Relaxed structures from a DFT study of these cases:
- a 2-atom Cu cluster on bare wurtzite ZnO(10-10)
- a single Cu adatom on bare wurtzite ZnO(10-10)
- a 3-atom Cu cluster on bare wurtzite ZnO(10-10)
- a 4-atom Cu cluster on bare wurtzite ZnO(10-10)
- a 5-atom Cu cluster on bare wurtzite ZnO(10-10)
- a 6-atom Cu cluster on bare wurtzite ZnO(10-10)

They can include metastable forms and reference structures, such as a clean host or a free molecule. Learned potentials proposed many of the starting structures, and made any amorphous part.

A clean slab (64 O and 64 Zn atoms), relaxed in r2SCAN+rVV10 with the first 64 atoms held:
128
Lattice="12.9027 0 0 0 10.3924 0 0 0 27.8" pbc="T T F"
O 1.607 1.972 2
O 4.833 1.972 2
O 8.059 1.972 2
O 11.284 1.972 2
O 1.607 7.168 2
O 4.833 7.168 2
O 8.059 7.168 2
O 11.284 7.168 2
Zn 1.607 0.163 2.344
Zn 4.833 0.163 2.344
Zn 8.059 0.163 2.344
Zn 11.284 0.163 2.344
Zn 1.607 5.359 2.344
Zn 4.833 5.359 2.344
Zn 8.059 5.359 2.344
Zn 11.284 5.359 2.344
Zn 3.22 2.578 2.815
Zn 6.446 2.578 2.815
Zn 9.671 2.578 2.815
Zn 12.897 2.578 2.815
Zn 3.22 7.774 2.815
Zn 6.446 7.774 2.815
Zn 9.671 7.774 2.815
Zn 12.897 7.774 2.815
O 3.22 4.541 2.964
O 6.446 4.541 2.964
O 9.671 4.541 2.964
O 12.897 4.541 2.964
O 3.22 9.737 2.964
O 6.446 9.737 2.964
O 9.671 9.737 2.964
O 12.897 9.737 2.964
O 3.22 1.941 4.765
O 6.446 1.941 4.765
O 9.671 1.941 4.765
O 12.897 1.941 4.765
O 3.22 7.137 4.765
O 6.446 7.137 4.765
O 9.671 7.137 4.765
O 12.897 7.137 4.765
Zn 3.22 5.179 4.878
Zn 6.446 5.179 4.878
Zn 9.671 5.179 4.878
Zn 12.897 5.179 4.878
Zn 3.22 10.376 4.878
Zn 6.446 10.376 4.878
Zn 9.671 10.376 4.878
Zn 12.897 10.376 4.878
Zn 1.607 2.556 5.675
Zn 4.833 2.556 5.675
Zn 8.059 2.556 5.675
Zn 11.284 2.556 5.675
Zn 1.607 7.752 5.675
Zn 4.833 7.752 5.675
Zn 8.059 7.752 5.675
Zn 11.284 7.752 5.675
O 1.607 4.53 5.758
O 4.833 4.53 5.758
O 8.059 4.53 5.758
O 11.284 4.53 5.758
O 1.607 9.726 5.758
O 4.833 9.726 5.758
O 8.059 9.726 5.758
O 11.284 9.726 5.758
O 1.607 1.934 7.56
O 4.833 1.934 7.56
O 8.059 1.934 7.56
O 11.284 1.934 7.56
Zn 1.607 5.156 7.641
Zn 4.833 5.156 7.641
Zn 8.059 5.156 7.641
Zn 11.284 5.156 7.641
O 1.607 7.13 7.56
O 4.833 7.13 7.56
O 8.059 7.13 7.56
O 11.284 7.13 7.56
Zn 1.607 10.352 7.641
Zn 4.833 10.352 7.641
Zn 8.059 10.352 7.641
Zn 11.284 10.352 7.641
Zn 3.22 2.583 8.44
Zn 6.446 2.583 8.44
Zn 9.671 2.583 8.44
Zn 12.897 2.583 8.44
Zn 3.22 7.78 8.44
Zn 6.446 7.78 8.44
Zn 9.671 7.78 8.44
Zn 12.897 7.78 8.44
O 3.22 4.541 8.552
O 6.446 4.541 8.552
O 9.671 4.541 8.552
O 12.897 4.541 8.552
O 3.22 9.737 8.552
O 6.446 9.737 8.552
O 9.671 9.737 8.552
O 12.897 9.737 8.552
O 3.22 1.947 10.353
O 6.446 1.947 10.353
O 9.671 1.947 10.353
O 12.897 1.947 10.353
O 3.22 7.143 10.353
O 6.446 7.143 10.353
O 9.671 7.143 10.353
O 12.897 7.143 10.353
Zn 3.22 5.18 10.499
Zn 6.446 5.18 10.499
Zn 9.671 5.18 10.499
Zn 12.897 5.18 10.499
Zn 3.22 10.376 10.499
Zn 6.446 10.376 10.499
Zn 9.671 10.376 10.499
Zn 12.897 10.376 10.499
Zn 1.607 2.765 10.973
Zn 4.833 2.765 10.973
Zn 8.059 2.765 10.973
Zn 11.284 2.765 10.973
Zn 1.607 7.962 10.973
Zn 4.833 7.962 10.973
Zn 8.059 7.962 10.973
Zn 11.284 7.962 10.973
O 1.607 4.574 11.316
O 4.833 4.574 11.316
O 8.059 4.574 11.316
O 11.284 4.574 11.316
O 1.607 9.771 11.316
O 4.833 9.771 11.316
O 8.059 9.771 11.316
O 11.284 9.771 11.316

A slab (1 Cu, 64 O and 64 Zn atoms, net moment 1 μB), relaxed in r2SCAN+rVV10 with the first 64 atoms held:
129
Lattice="12.9027 0 0 0 10.3924 0 0 0 27.8" pbc="T T F"
O 1.607 1.972 2
O 4.833 1.972 2
O 8.059 1.972 2
O 11.284 1.972 2
O 1.607 7.168 2
O 4.833 7.168 2
O 8.059 7.168 2
O 11.284 7.168 2
Zn 1.607 0.163 2.344
Zn 4.833 0.163 2.344
Zn 8.059 0.163 2.344
Zn 11.284 0.163 2.344
Zn 1.607 5.359 2.344
Zn 4.833 5.359 2.344
Zn 8.059 5.359 2.344
Zn 11.284 5.359 2.344
Zn 3.22 2.578 2.815
Zn 6.446 2.578 2.815
Zn 9.671 2.578 2.815
Zn 12.897 2.578 2.815
Zn 3.22 7.774 2.815
Zn 6.446 7.774 2.815
Zn 9.671 7.774 2.815
Zn 12.897 7.774 2.815
O 3.22 4.541 2.964
O 6.446 4.541 2.964
O 9.671 4.541 2.964
O 12.897 4.541 2.964
O 3.22 9.737 2.964
O 6.446 9.737 2.964
O 9.671 9.737 2.964
O 12.897 9.737 2.964
O 3.22 1.941 4.765
O 6.446 1.941 4.765
O 9.671 1.941 4.765
O 12.897 1.941 4.765
O 3.22 7.137 4.765
O 6.446 7.137 4.765
O 9.671 7.137 4.765
O 12.897 7.137 4.765
Zn 3.22 5.179 4.878
Zn 6.446 5.179 4.878
Zn 9.671 5.179 4.878
Zn 12.897 5.179 4.878
Zn 3.22 10.376 4.878
Zn 6.446 10.376 4.878
Zn 9.671 10.376 4.878
Zn 12.897 10.376 4.878
Zn 1.607 2.556 5.675
Zn 4.833 2.556 5.675
Zn 8.059 2.556 5.675
Zn 11.284 2.556 5.675
Zn 1.607 7.752 5.675
Zn 4.833 7.752 5.675
Zn 8.059 7.752 5.675
Zn 11.284 7.752 5.675
O 1.607 4.53 5.758
O 4.833 4.53 5.758
O 8.059 4.53 5.758
O 11.284 4.53 5.758
O 1.607 9.726 5.758
O 4.833 9.726 5.758
O 8.059 9.726 5.758
O 11.284 9.726 5.758
O 1.607 1.929 7.548
O 4.815 1.936 7.563
O 8.059 1.932 7.564
O 11.303 1.936 7.564
Zn 8.059 5.149 7.643
Zn 1.607 5.155 7.636
Zn 4.842 5.15 7.64
Zn 11.276 5.15 7.64
O 1.607 7.132 7.559
O 4.838 7.129 7.559
O 8.059 7.127 7.559
O 11.279 7.129 7.559
Zn 1.607 10.358 7.63
Zn 4.829 10.359 7.638
Zn 8.058 10.351 7.647
Zn 11.288 10.359 7.638
Zn 6.435 2.569 8.446
Zn 9.682 2.569 8.446
Zn 3.224 7.754 8.441
Zn 6.449 7.78 8.44
Zn 9.669 7.78 8.44
Zn 12.893 7.755 8.442
Zn 0.023 2.596 8.471
Zn 3.192 2.597 8.469
O 3.223 4.555 8.538
O 12.894 4.554 8.539
O 6.449 4.529 8.551
O 9.669 4.529 8.551
O 0.004 9.718 8.556
O 3.211 9.717 8.554
O 6.439 9.739 8.559
O 9.678 9.738 8.559
O 0.012 1.955 10.346
O 3.203 1.955 10.342
O 9.667 7.131 10.35
Zn 3.265 0.011 10.434
Zn 12.852 0.012 10.438
O 6.437 1.937 10.365
O 9.68 1.937 10.365
O 3.223 7.115 10.361
O 6.45 7.131 10.35
O 12.895 7.114 10.361
Zn 0.012 5.117 10.495
Zn 3.202 5.117 10.495
Zn 6.446 5.162 10.498
Zn 9.67 5.163 10.497
Zn 6.437 10.368 10.516
Zn 9.679 10.368 10.515
Zn 4.811 2.754 10.984
Zn 8.058 2.75 10.971
Zn 11.305 2.755 10.984
Zn 1.607 7.865 10.988
Zn 4.838 7.93 10.978
Zn 11.28 7.929 10.977
Zn 8.059 7.951 10.973
O 1.607 4.503 11.302
O 4.835 4.569 11.316
O 8.058 4.561 11.315
O 11.281 4.57 11.316
O 1.607 9.717 11.335
O 4.814 9.742 11.326
O 11.301 9.741 11.325
O 8.058 9.759 11.319
Zn 1.609 2.63 11.389
Cu 1.627 0.603 12.699

A clean slab (64 O and 64 Zn atoms), relaxed in PBEsol with the first 64 atoms held:
128
Lattice="12.9027 0 0 0 10.3924 0 0 0 27.8" pbc="T T F"
O 1.607 1.972 2
O 4.833 1.972 2
O 8.059 1.972 2
O 11.284 1.972 2
O 1.607 7.168 2
O 4.833 7.168 2
O 8.059 7.168 2
O 11.284 7.168 2
Zn 1.607 0.163 2.344
Zn 4.833 0.163 2.344
Zn 8.059 0.163 2.344
Zn 11.284 0.163 2.344
Zn 1.607 5.359 2.344
Zn 4.833 5.359 2.344
Zn 8.059 5.359 2.344
Zn 11.284 5.359 2.344
Zn 3.22 2.578 2.815
Zn 6.446 2.578 2.815
Zn 9.671 2.578 2.815
Zn 12.897 2.578 2.815
Zn 3.22 7.774 2.815
Zn 6.446 7.774 2.815
Zn 9.671 7.774 2.815
Zn 12.897 7.774 2.815
O 3.22 4.541 2.964
O 6.446 4.541 2.964
O 9.671 4.541 2.964
O 12.897 4.541 2.964
O 3.22 9.737 2.964
O 6.446 9.737 2.964
O 9.671 9.737 2.964
O 12.897 9.737 2.964
O 3.22 1.941 4.765
O 6.446 1.941 4.765
O 9.671 1.941 4.765
O 12.897 1.941 4.765
O 3.22 7.137 4.765
O 6.446 7.137 4.765
O 9.671 7.137 4.765
O 12.897 7.137 4.765
Zn 3.22 5.179 4.878
Zn 6.446 5.179 4.878
Zn 9.671 5.179 4.878
Zn 12.897 5.179 4.878
Zn 3.22 10.376 4.878
Zn 6.446 10.376 4.878
Zn 9.671 10.376 4.878
Zn 12.897 10.376 4.878
Zn 1.607 2.556 5.675
Zn 4.833 2.556 5.675
Zn 8.059 2.556 5.675
Zn 11.284 2.556 5.675
Zn 1.607 7.752 5.675
Zn 4.833 7.752 5.675
Zn 8.059 7.752 5.675
Zn 11.284 7.752 5.675
O 1.607 4.53 5.758
O 4.833 4.53 5.758
O 8.059 4.53 5.758
O 11.284 4.53 5.758
O 1.607 9.726 5.758
O 4.833 9.726 5.758
O 8.059 9.726 5.758
O 11.284 9.726 5.758
O 1.607 1.932 7.563
O 4.833 1.932 7.563
O 8.059 1.932 7.563
O 11.284 1.932 7.563
Zn 1.607 5.153 7.647
Zn 4.833 5.153 7.647
Zn 8.059 5.153 7.647
Zn 11.284 5.153 7.647
O 1.607 7.128 7.563
O 4.833 7.128 7.563
O 8.059 7.128 7.563
O 11.284 7.128 7.563
Zn 1.607 10.349 7.647
Zn 4.833 10.349 7.647
Zn 8.059 10.349 7.647
Zn 11.284 10.349 7.647
Zn 3.22 2.581 8.449
Zn 6.446 2.581 8.449
Zn 9.671 2.581 8.449
Zn 12.897 2.581 8.449
Zn 3.22 7.777 8.449
Zn 6.446 7.777 8.449
Zn 9.671 7.777 8.449
Zn 12.897 7.777 8.449
O 3.22 4.54 8.564
O 6.446 4.54 8.564
O 9.671 4.54 8.564
O 12.897 4.54 8.564
O 3.22 9.737 8.564
O 6.446 9.737 8.564
O 9.671 9.737 8.564
O 12.897 9.737 8.564
O 3.22 1.941 10.367
O 6.446 1.941 10.367
O 9.671 1.941 10.367
O 12.897 1.941 10.367
O 3.22 7.137 10.367
O 6.446 7.137 10.367
O 9.671 7.137 10.367
O 12.897 7.137 10.367
Zn 3.22 5.175 10.519
Zn 6.446 5.175 10.519
Zn 9.671 5.175 10.519
Zn 12.897 5.175 10.519
Zn 3.22 10.371 10.519
Zn 6.446 10.371 10.519
Zn 9.671 10.371 10.519
Zn 12.897 10.371 10.519
Zn 1.607 2.775 10.969
Zn 4.833 2.775 10.969
Zn 8.059 2.775 10.969
Zn 11.284 2.775 10.969
Zn 1.607 7.971 10.969
Zn 4.833 7.971 10.969
Zn 8.059 7.971 10.969
Zn 11.284 7.971 10.969
O 1.607 4.577 11.344
O 4.833 4.577 11.344
O 8.059 4.577 11.344
O 11.284 4.577 11.344
O 1.607 9.773 11.344
O 4.833 9.773 11.344
O 8.059 9.773 11.344
O 11.284 9.773 11.344

A slab (1 Cu, 64 O and 64 Zn atoms, net moment 1 μB), relaxed in PBEsol with the first 64 atoms held:
129
Lattice="12.9027 0 0 0 10.3924 0 0 0 27.8" pbc="T T F"
O 1.607 1.972 2
O 4.833 1.972 2
O 8.059 1.972 2
O 11.284 1.972 2
O 1.607 7.168 2
O 4.833 7.168 2
O 8.059 7.168 2
O 11.284 7.168 2
Zn 1.607 0.163 2.344
Zn 4.833 0.163 2.344
Zn 8.059 0.163 2.344
Zn 11.284 0.163 2.344
Zn 1.607 5.359 2.344
Zn 4.833 5.359 2.344
Zn 8.059 5.359 2.344
Zn 11.284 5.359 2.344
Zn 3.22 2.578 2.815
Zn 6.446 2.578 2.815
Zn 9.671 2.578 2.815
Zn 12.897 2.578 2.815
Zn 3.22 7.774 2.815
Zn 6.446 7.774 2.815
Zn 9.671 7.774 2.815
Zn 12.897 7.774 2.815
O 3.22 4.541 2.964
O 6.446 4.541 2.964
O 9.671 4.541 2.964
O 12.897 4.541 2.964
O 3.22 9.737 2.964
O 6.446 9.737 2.964
O 9.671 9.737 2.964
O 12.897 9.737 2.964
O 3.22 1.941 4.765
O 6.446 1.941 4.765
O 9.671 1.941 4.765
O 12.897 1.941 4.765
O 3.22 7.137 4.765
O 6.446 7.137 4.765
O 9.671 7.137 4.765
O 12.897 7.137 4.765
Zn 3.22 5.179 4.878
Zn 6.446 5.179 4.878
Zn 9.671 5.179 4.878
Zn 12.897 5.179 4.878
Zn 3.22 10.376 4.878
Zn 6.446 10.376 4.878
Zn 9.671 10.376 4.878
Zn 12.897 10.376 4.878
Zn 1.607 2.556 5.675
Zn 4.833 2.556 5.675
Zn 8.059 2.556 5.675
Zn 11.284 2.556 5.675
Zn 1.607 7.752 5.675
Zn 4.833 7.752 5.675
Zn 8.059 7.752 5.675
Zn 11.284 7.752 5.675
O 1.607 4.53 5.758
O 4.833 4.53 5.758
O 8.059 4.53 5.758
O 11.284 4.53 5.758
O 1.607 9.726 5.758
O 4.833 9.726 5.758
O 8.059 9.726 5.758
O 11.284 9.726 5.758
O 1.607 1.931 7.555
O 4.818 1.936 7.567
O 8.059 1.932 7.568
O 11.3 1.936 7.567
Zn 4.84 5.149 7.644
Zn 8.059 5.148 7.647
Zn 11.277 5.149 7.644
Zn 1.607 5.154 7.641
O 1.607 7.133 7.565
O 4.837 7.129 7.564
O 8.059 7.127 7.564
O 11.28 7.129 7.564
Zn 1.607 10.358 7.635
Zn 4.831 10.357 7.642
Zn 11.286 10.357 7.642
Zn 8.059 10.349 7.651
Zn 6.448 7.78 8.449
Zn 9.669 7.78 8.449
Zn 0.019 2.596 8.475
Zn 3.196 2.596 8.474
Zn 6.436 2.571 8.454
Zn 9.681 2.571 8.454
Zn 3.224 7.756 8.452
Zn 12.893 7.757 8.452
O 6.448 4.533 8.564
O 9.669 4.533 8.564
O 3.222 4.556 8.553
O 12.895 4.555 8.553
O 0.003 9.722 8.567
O 3.211 9.722 8.567
O 6.44 9.74 8.572
O 9.677 9.74 8.572
O 6.439 1.935 10.377
O 9.678 1.935 10.377
O 0.006 1.955 10.358
O 3.208 1.955 10.356
O 3.225 7.114 10.378
O 6.451 7.129 10.364
O 9.666 7.129 10.364
O 12.893 7.114 10.378
Zn 3.272 0.01 10.453
Zn 12.845 0.01 10.454
Zn 0.009 5.119 10.514
Zn 3.205 5.119 10.514
Zn 6.447 5.162 10.517
Zn 9.67 5.163 10.516
Zn 6.44 10.367 10.533
Zn 9.677 10.367 10.533
Zn 4.817 2.77 10.979
Zn 8.058 2.766 10.967
Zn 11.299 2.771 10.979
Zn 1.607 7.875 10.991
Zn 4.84 7.946 10.975
Zn 11.277 7.946 10.975
Zn 8.059 7.967 10.968
O 1.607 4.517 11.331
O 4.836 4.578 11.347
O 8.059 4.569 11.346
O 11.281 4.579 11.347
Zn 1.608 2.646 11.362
O 1.607 9.726 11.355
O 4.819 9.75 11.358
O 8.058 9.768 11.352
O 11.298 9.75 11.358
Cu 1.615 0.624 12.698

A clean slab (64 O and 64 Zn atoms), relaxed in rev-vdW-DF2 with the first 64 atoms held:
128
Lattice="12.9027 0 0 0 10.3924 0 0 0 27.8" pbc="T T F"
O 1.607 1.972 2
O 4.833 1.972 2
O 8.059 1.972 2
O 11.284 1.972 2
O 1.607 7.168 2
O 4.833 7.168 2
O 8.059 7.168 2
O 11.284 7.168 2
Zn 1.607 0.163 2.344
Zn 4.833 0.163 2.344
Zn 8.059 0.163 2.344
Zn 11.284 0.163 2.344
Zn 1.607 5.359 2.344
Zn 4.833 5.359 2.344
Zn 8.059 5.359 2.344
Zn 11.284 5.359 2.344
Zn 3.22 2.578 2.815
Zn 6.446 2.578 2.815
Zn 9.671 2.578 2.815
Zn 12.897 2.578 2.815
Zn 3.22 7.774 2.815
Zn 6.446 7.774 2.815
Zn 9.671 7.774 2.815
Zn 12.897 7.774 2.815
O 3.22 4.541 2.964
O 6.446 4.541 2.964
O 9.671 4.541 2.964
O 12.897 4.541 2.964
O 3.22 9.737 2.964
O 6.446 9.737 2.964
O 9.671 9.737 2.964
O 12.897 9.737 2.964
O 3.22 1.941 4.765
O 6.446 1.941 4.765
O 9.671 1.941 4.765
O 12.897 1.941 4.765
O 3.22 7.137 4.765
O 6.446 7.137 4.765
O 9.671 7.137 4.765
O 12.897 7.137 4.765
Zn 3.22 5.179 4.878
Zn 6.446 5.179 4.878
Zn 9.671 5.179 4.878
Zn 12.897 5.179 4.878
Zn 3.22 10.376 4.878
Zn 6.446 10.376 4.878
Zn 9.671 10.376 4.878
Zn 12.897 10.376 4.878
Zn 1.607 2.556 5.675
Zn 4.833 2.556 5.675
Zn 8.059 2.556 5.675
Zn 11.284 2.556 5.675
Zn 1.607 7.752 5.675
Zn 4.833 7.752 5.675
Zn 8.059 7.752 5.675
Zn 11.284 7.752 5.675
O 1.607 4.53 5.758
O 4.833 4.53 5.758
O 8.059 4.53 5.758
O 11.284 4.53 5.758
O 1.607 9.726 5.758
O 4.833 9.726 5.758
O 8.059 9.726 5.758
O 11.284 9.726 5.758
O 1.607 1.935 7.585
O 4.833 1.935 7.585
O 8.059 1.935 7.585
O 11.284 1.935 7.585
O 1.607 7.131 7.585
O 4.833 7.131 7.585
O 8.059 7.131 7.585
O 11.284 7.131 7.585
Zn 1.607 5.145 7.67
Zn 4.833 5.145 7.67
Zn 8.059 5.145 7.67
Zn 11.284 5.145 7.67
Zn 1.607 10.341 7.67
Zn 4.833 10.341 7.67
Zn 8.059 10.341 7.67
Zn 11.284 10.341 7.67
Zn 3.22 2.57 8.508
Zn 6.446 2.57 8.508
Zn 9.671 2.57 8.508
Zn 12.897 2.57 8.508
Zn 3.22 7.766 8.508
Zn 6.446 7.766 8.508
Zn 9.671 7.766 8.508
Zn 12.897 7.766 8.508
O 3.22 4.542 8.623
O 6.446 4.542 8.623
O 9.671 4.542 8.623
O 12.897 4.542 8.623
O 3.22 9.738 8.623
O 6.446 9.738 8.623
O 9.671 9.738 8.623
O 12.897 9.738 8.623
O 3.22 1.939 10.442
O 6.446 1.939 10.442
O 9.671 1.939 10.442
O 12.897 1.939 10.442
O 3.22 7.135 10.442
O 6.446 7.135 10.442
O 9.671 7.135 10.442
O 12.897 7.135 10.442
Zn 3.22 5.162 10.595
Zn 6.446 5.162 10.595
Zn 9.671 5.162 10.595
Zn 12.897 5.162 10.595
Zn 3.22 10.358 10.595
Zn 6.446 10.358 10.595
Zn 9.671 10.358 10.595
Zn 12.897 10.358 10.595
Zn 1.607 2.75 11.118
Zn 4.833 2.75 11.118
Zn 8.059 2.75 11.118
Zn 11.284 2.75 11.118
Zn 1.607 7.946 11.118
Zn 4.833 7.946 11.118
Zn 8.059 7.946 11.118
Zn 11.284 7.946 11.118
O 1.607 4.572 11.461
O 4.833 4.572 11.461
O 8.059 4.572 11.461
O 11.284 4.572 11.461
O 1.607 9.768 11.461
O 4.833 9.768 11.461
O 8.059 9.768 11.461
O 11.284 9.768 11.461

A slab (1 Cu, 64 O and 64 Zn atoms, net moment 1 μB), relaxed in rev-vdW-DF2 with the first 64 atoms held:
129
Lattice="12.9027 0 0 0 10.3924 0 0 0 27.8" pbc="T T F"
O 1.607 1.972 2
O 4.833 1.972 2
O 8.059 1.972 2
O 11.284 1.972 2
O 1.607 7.168 2
O 4.833 7.168 2
O 8.059 7.168 2
O 11.284 7.168 2
Zn 1.607 0.163 2.344
Zn 4.833 0.163 2.344
Zn 8.059 0.163 2.344
Zn 11.284 0.163 2.344
Zn 1.607 5.359 2.344
Zn 4.833 5.359 2.344
Zn 8.059 5.359 2.344
Zn 11.284 5.359 2.344
Zn 3.22 2.578 2.815
Zn 6.446 2.578 2.815
Zn 9.671 2.578 2.815
Zn 12.897 2.578 2.815
Zn 3.22 7.774 2.815
Zn 6.446 7.774 2.815
Zn 9.671 7.774 2.815
Zn 12.897 7.774 2.815
O 3.22 4.541 2.964
O 6.446 4.541 2.964
O 9.671 4.541 2.964
O 12.897 4.541 2.964
O 3.22 9.737 2.964
O 6.446 9.737 2.964
O 9.671 9.737 2.964
O 12.897 9.737 2.964
O 3.22 1.941 4.765
O 6.446 1.941 4.765
O 9.671 1.941 4.765
O 12.897 1.941 4.765
O 3.22 7.137 4.765
O 6.446 7.137 4.765
O 9.671 7.137 4.765
O 12.897 7.137 4.765
Zn 3.22 5.179 4.878
Zn 6.446 5.179 4.878
Zn 9.671 5.179 4.878
Zn 12.897 5.179 4.878
Zn 3.22 10.376 4.878
Zn 6.446 10.376 4.878
Zn 9.671 10.376 4.878
Zn 12.897 10.376 4.878
Zn 1.607 2.556 5.675
Zn 4.833 2.556 5.675
Zn 8.059 2.556 5.675
Zn 11.284 2.556 5.675
Zn 1.607 7.752 5.675
Zn 4.833 7.752 5.675
Zn 8.059 7.752 5.675
Zn 11.284 7.752 5.675
O 1.607 4.53 5.758
O 4.833 4.53 5.758
O 8.059 4.53 5.758
O 11.284 4.53 5.758
O 1.607 9.726 5.758
O 4.833 9.726 5.758
O 8.059 9.726 5.758
O 11.284 9.726 5.758
O 1.607 1.935 7.576
O 4.817 1.939 7.59
O 8.059 1.934 7.59
O 11.3 1.939 7.59
O 1.607 7.133 7.585
O 4.837 7.131 7.586
O 8.059 7.13 7.586
O 11.28 7.131 7.586
Zn 1.607 5.144 7.665
Zn 4.841 5.141 7.668
Zn 8.059 5.141 7.672
Zn 11.276 5.141 7.668
Zn 4.834 10.349 7.666
Zn 8.059 10.34 7.677
Zn 11.283 10.349 7.666
Zn 1.607 10.35 7.657
Zn 0.018 2.583 8.536
Zn 3.196 2.583 8.536
Zn 6.437 2.559 8.514
Zn 9.68 2.559 8.514
Zn 3.223 7.742 8.51
Zn 12.894 7.741 8.51
Zn 6.448 7.768 8.508
Zn 9.669 7.768 8.509
O 6.448 4.534 8.623
O 9.669 4.534 8.623
O 3.223 4.557 8.611
O 12.894 4.557 8.611
O 0.003 9.72 8.617
O 3.212 9.72 8.618
O 6.44 9.741 8.633
O 9.677 9.741 8.633
O 0.015 1.951 10.434
O 3.2 1.952 10.435
O 6.449 7.128 10.441
O 9.669 7.128 10.441
O 6.438 1.934 10.453
O 9.679 1.934 10.454
O 3.221 7.118 10.453
O 12.896 7.118 10.453
Zn 3.268 10.387 10.518
Zn 12.848 10.387 10.517
Zn 0.011 5.112 10.59
Zn 3.204 5.112 10.59
Zn 9.672 5.15 10.593
Zn 6.445 5.15 10.593
Zn 6.44 10.355 10.614
Zn 9.677 10.355 10.614
Zn 4.811 2.744 11.125
Zn 8.059 2.743 11.117
Zn 11.306 2.744 11.126
Zn 1.607 7.864 11.141
Zn 4.838 7.924 11.123
Zn 8.059 7.938 11.119
Zn 11.278 7.924 11.124
O 1.607 4.519 11.447
Zn 1.607 2.632 11.499
O 4.834 4.572 11.461
O 8.059 4.566 11.462
O 11.283 4.572 11.462
O 1.607 9.736 11.473
O 4.812 9.75 11.471
O 11.305 9.75 11.471
O 8.058 9.76 11.47
Cu 1.603 0.599 12.886

A slab (2 Cu, 64 O and 64 Zn atoms), relaxed in r2SCAN+rVV10 with the first 64 atoms held:
130
Lattice="12.9027 0 0 0 10.3924 0 0 0 27.8" pbc="T T F"
O 1.607 1.972 2
O 4.833 1.972 2
O 8.059 1.972 2
O 11.284 1.972 2
O 1.607 7.168 2
O 4.833 7.168 2
O 8.059 7.168 2
O 11.284 7.168 2
Zn 1.607 0.163 2.344
Zn 4.833 0.163 2.344
Zn 8.059 0.163 2.344
Zn 11.284 0.163 2.344
Zn 1.607 5.359 2.344
Zn 4.833 5.359 2.344
Zn 8.059 5.359 2.344
Zn 11.284 5.359 2.344
Zn 3.22 2.578 2.815
Zn 6.446 2.578 2.815
Zn 9.671 2.578 2.815
Zn 12.897 2.578 2.815
Zn 3.22 7.774 2.815
Zn 6.446 7.774 2.815
Zn 9.671 7.774 2.815
Zn 12.897 7.774 2.815
O 3.22 4.541 2.964
O 6.446 4.541 2.964
O 9.671 4.541 2.964
O 12.897 4.541 2.964
O 3.22 9.737 2.964
O 6.446 9.737 2.964
O 9.671 9.737 2.964
O 12.897 9.737 2.964
O 3.22 1.941 4.765
O 6.446 1.941 4.765
O 9.671 1.941 4.765
O 12.897 1.941 4.765
O 3.22 7.137 4.765
O 6.446 7.137 4.765
O 9.671 7.137 4.765
O 12.897 7.137 4.765
Zn 3.22 5.179 4.878
Zn 6.446 5.179 4.878
Zn 9.671 5.179 4.878
Zn 12.897 5.179 4.878
Zn 3.22 10.376 4.878
Zn 6.446 10.376 4.878
Zn 9.671 10.376 4.878
Zn 12.897 10.376 4.878
Zn 1.607 2.556 5.675
Zn 4.833 2.556 5.675
Zn 8.059 2.556 5.675
Zn 11.284 2.556 5.675
Zn 1.607 7.752 5.675
Zn 4.833 7.752 5.675
Zn 8.059 7.752 5.675
Zn 11.284 7.752 5.675
O 1.607 4.53 5.758
O 4.833 4.53 5.758
O 8.059 4.53 5.758
O 11.284 4.53 5.758
O 1.607 9.726 5.758
O 4.833 9.726 5.758
O 8.059 9.726 5.758
O 11.284 9.726 5.758
O 11.284 1.928 7.545
O 1.589 1.937 7.566
O 4.833 1.933 7.567
O 8.077 1.937 7.566
Zn 4.833 5.149 7.643
Zn 8.049 5.15 7.637
Zn 1.616 5.15 7.637
Zn 11.284 5.155 7.635
O 1.614 7.128 7.557
O 4.833 7.126 7.559
O 8.051 7.128 7.557
O 11.284 7.133 7.559
Zn 1.604 10.361 7.638
Zn 4.833 10.352 7.646
Zn 8.062 10.36 7.638
Zn 11.284 10.36 7.628
Zn 3.208 2.572 8.448
Zn 6.458 2.571 8.448
Zn 0 7.76 8.435
Zn 3.223 7.778 8.44
Zn 6.443 7.778 8.44
Zn 9.666 7.758 8.435
Zn 9.703 2.593 8.474
Zn 12.865 2.591 8.475
O -0.001 4.551 8.53
O 9.667 4.552 8.53
O 3.223 4.532 8.552
O 6.443 4.532 8.552
O 3.214 9.737 8.558
O 6.452 9.737 8.558
O 9.681 9.721 8.553
O 12.887 9.722 8.552
O 9.716 1.956 10.346
O 12.854 1.957 10.348
O 0.011 7.113 10.349
O 9.654 7.113 10.35
Zn 0.023 0.009 10.439
Zn 9.642 0.008 10.437
O 3.209 1.935 10.367
O 6.458 1.935 10.368
O 3.222 7.126 10.351
O 6.444 7.125 10.352
Zn 9.674 5.118 10.48
Zn 12.892 5.118 10.479
Zn 3.216 5.156 10.499
Zn 6.449 5.155 10.499
Zn 3.214 10.367 10.509
Zn 6.451 10.367 10.509
Zn 1.571 2.735 10.986
Zn 4.834 2.749 10.97
Zn 8.097 2.733 10.987
Zn 11.284 7.834 10.973
Zn 1.614 7.945 10.967
Zn 4.833 7.946 10.966
Zn 8.051 7.946 10.967
O 8.057 4.55 11.319
O 1.608 4.552 11.318
O 4.832 4.559 11.313
O 11.283 4.557 11.289
O 11.284 9.678 11.327
O 1.587 9.754 11.32
O 4.832 9.754 11.314
O 8.079 9.755 11.319
Zn 11.285 2.665 11.427
Cu 11.279 0.562 12.7
Cu 11.274 2.501 13.82
